Relaxed structures from a DFT study of N on O's site next to W on In's site in In2O3 (Ia-3); on the In site with 6 O at 2.13 to 2.23 Å

They can include metastable forms, forms that only their symmetry keeps from distorting, and reference structures, such as a clean host or a free molecule. Many lattices were held, and may come from another functional. Learned potentials proposed many of the starting structures, and made any amorphous part.

A supercell with the defect (63 In, 1 N, 95 O and 1 W atoms, charge +2), relaxed in r2SCAN:
160
Lattice="0 -10.157 -10.157 0 -10.157 10.157 -10.157 0 10.157" pbc="T T T"
In -2.193 -10.159 -7.618
In -0.006 -7.616 -7.271
O -0.972 -11.581 -6.403
O -1.43 -8.821 -6.046
In -2.538 -12.359 -5.077
In -0.006 -10.156 -5.066
O -1.425 -13.904 -4.112
O -3.65 -8.823 -4.111
O -4.107 -11.582 -3.758
O -0.975 -6.507 -3.74
O -1.315 -11.145 -3.618
In -2.201 -15.234 -2.548
In -2.88 -10.161 -2.538
In -2.205 -5.078 -2.538
In -0.003 -17.776 -2.202
In -5.079 -12.695 -2.201
In -0.013 -7.622 -2.202
O -3.725 -14.262 -1.421
O -6.417 -11.128 -1.422
O -1.315 -9.22 -1.409
O -0.944 -13.784 -1.335
O -4.103 -8.728 -1.342
O -0.986 -3.658 -1.343
O -1.434 -16.568 -0.979
O -3.655 -11.494 -0.974
O -1.433 -6.427 -0.974
In -0.03 -15.247 -0.011
In -2.541 -13.024 -0.004
In -7.617 -12.361 -0.001
In -10.151 -10.157 -0.001
In -5.084 -10.156 0.001
In -2.547 -7.958 0
In -5.07 -5.086 0.008
In -0.004 -5.086 0
In -2.537 -2.87 0.004
O -3.645 -16.582 0.979
O -1.407 -11.481 0.961
O -6.507 -8.805 0.972
O -3.659 -6.409 0.971
O -1.427 -1.333 0.97
O -0.966 -18.876 1.342
O -4.088 -13.816 1.344
O -6.048 -11.582 1.347
O -4.124 -3.63 1.339
O -1.294 -14.247 1.418
O -8.819 -11.13 1.421
O -3.742 -9.184 1.421
O -0.98 -8.715 1.355
O -6.428 -6.031 1.421
O -1.349 -4.106 1.42
In -0.025 -12.659 2.22
In -5.079 -7.619 2.201
In 0.001 -2.54 2.199
In -2.871 -15.231 2.54
In -7.282 -10.16 2.539
In -2.879 -5.08 2.542
In -2.213 -10.137 2.553
In -5.081 -12.7 2.882
In -0.008 -7.601 2.889
In -5.073 -2.578 2.895
O -1.338 -16.199 3.649
O -3.758 -0.985 3.617
O -4.104 -16.661 3.745
O -6.415 -14.268 3.672
O -9.181 -13.798 3.74
O -0.976 -11.565 3.746
O -3.741 -11.13 3.652
O -8.822 -9.194 3.664
O -6.054 -8.731 3.737
O -4.113 -6.5 3.736
O -1.342 -6.042 3.652
O -6.418 -4.118 3.666
O -3.653 -13.894 4.113
O -6.513 -11.495 4.127
O -1.429 -8.81 4.116
O -8.742 -6.432 4.123
O -3.648 -3.747 4.114
In -2.541 -17.434 5.081
In -5.071 -15.236 5.084
In -0.01 -15.236 5.078
In -7.616 -13.035 5.084
In -2.539 -12.355 5.079
In -5.069 -10.146 5.063
In -0.01 -10.144 5.095
In -7.612 -7.962 5.077
In -2.54 -7.269 5.077
In -5.073 -5.081 5.092
In -0.002 -5.082 5.064
In -7.617 -2.876 5.068
O -6.5 -16.578 6.047
O -1.425 -13.894 6.046
O -3.652 -8.809 6.042
O -8.728 -11.501 6.139
O -6.508 -6.417 6.05
O -4.104 -11.562 6.418
O -9.18 -8.735 6.426
O -0.966 -6.501 6.418
O -6.054 -3.642 6.413
O -6.414 -19.353 6.489
O -3.742 -16.201 6.513
O -8.812 -14.281 6.482
O -6.052 -13.81 6.471
O -1.338 -11.13 6.508
O -6.394 -9.187 6.508
O -3.737 -6.042 6.502
O -8.818 -4.11 6.483
In -5.075 -17.779 7.275
In -10.147 -12.738 7.259
In -5.071 -7.599 7.266
In -7.292 -15.261 7.596
In -7.927 -10.12 7.599
In -2.866 -10.135 7.603
In -7.284 -5.08 7.618
In -5.044 -12.674 7.937
O -8.826 -16.188 8.749
O -3.772 -14.249 8.741
O -1.339 -9.185 8.739
O -8.821 -6.077 8.728
O -6.051 -16.63 8.812
O -6.476 -11.119 8.804
O -4.097 -8.711 8.801
O -6.053 -6.518 8.824
O -9.185 -1.424 8.807
O -8.96 -11.816 8.96
O -8.733 -18.96 9.189
O -3.69 -11.483 9.197
O -8.727 -8.878 9.186
O -6.498 -3.748 9.187
N -6.664 -13.796 9.289
W -7.563 -12.472 10.108
In -5.069 -10.101 10.114
In -7.62 -17.426 10.159
In -10.153 -10.121 10.21
In -2.531 -7.954 10.16
In -7.618 -7.289 10.157
In -5.072 -5.086 10.156
O -8.645 -13.737 11.064
O -6.508 -8.877 11.132
O -8.735 -3.749 11.124
O -6.252 -11.802 11.326
O -9.19 -16.583 11.512
O -8.785 -11.149 11.539
O -9.181 -6.519 11.489
O -3.755 -9.21 11.574
O -6.414 -6.076 11.583
In -5.07 -7.618 12.367
In -7.942 -15.273 12.746
In -7.329 -10.129 12.706
In -7.951 -5.08 12.694
O -9.175 -13.826 13.836
O -8.841 -9.18 13.814
O -6.062 -8.738 13.885
O -6.503 -11.506 14.157
O -8.727 -6.415 14.26
In -5.074 -10.155 15.217
In -7.621 -7.955 15.239
O -8.72 -11.495 16.183
O -9.181 -8.732 16.582
In -10.153 -12.699 17.431
In -7.954 -10.158 17.775
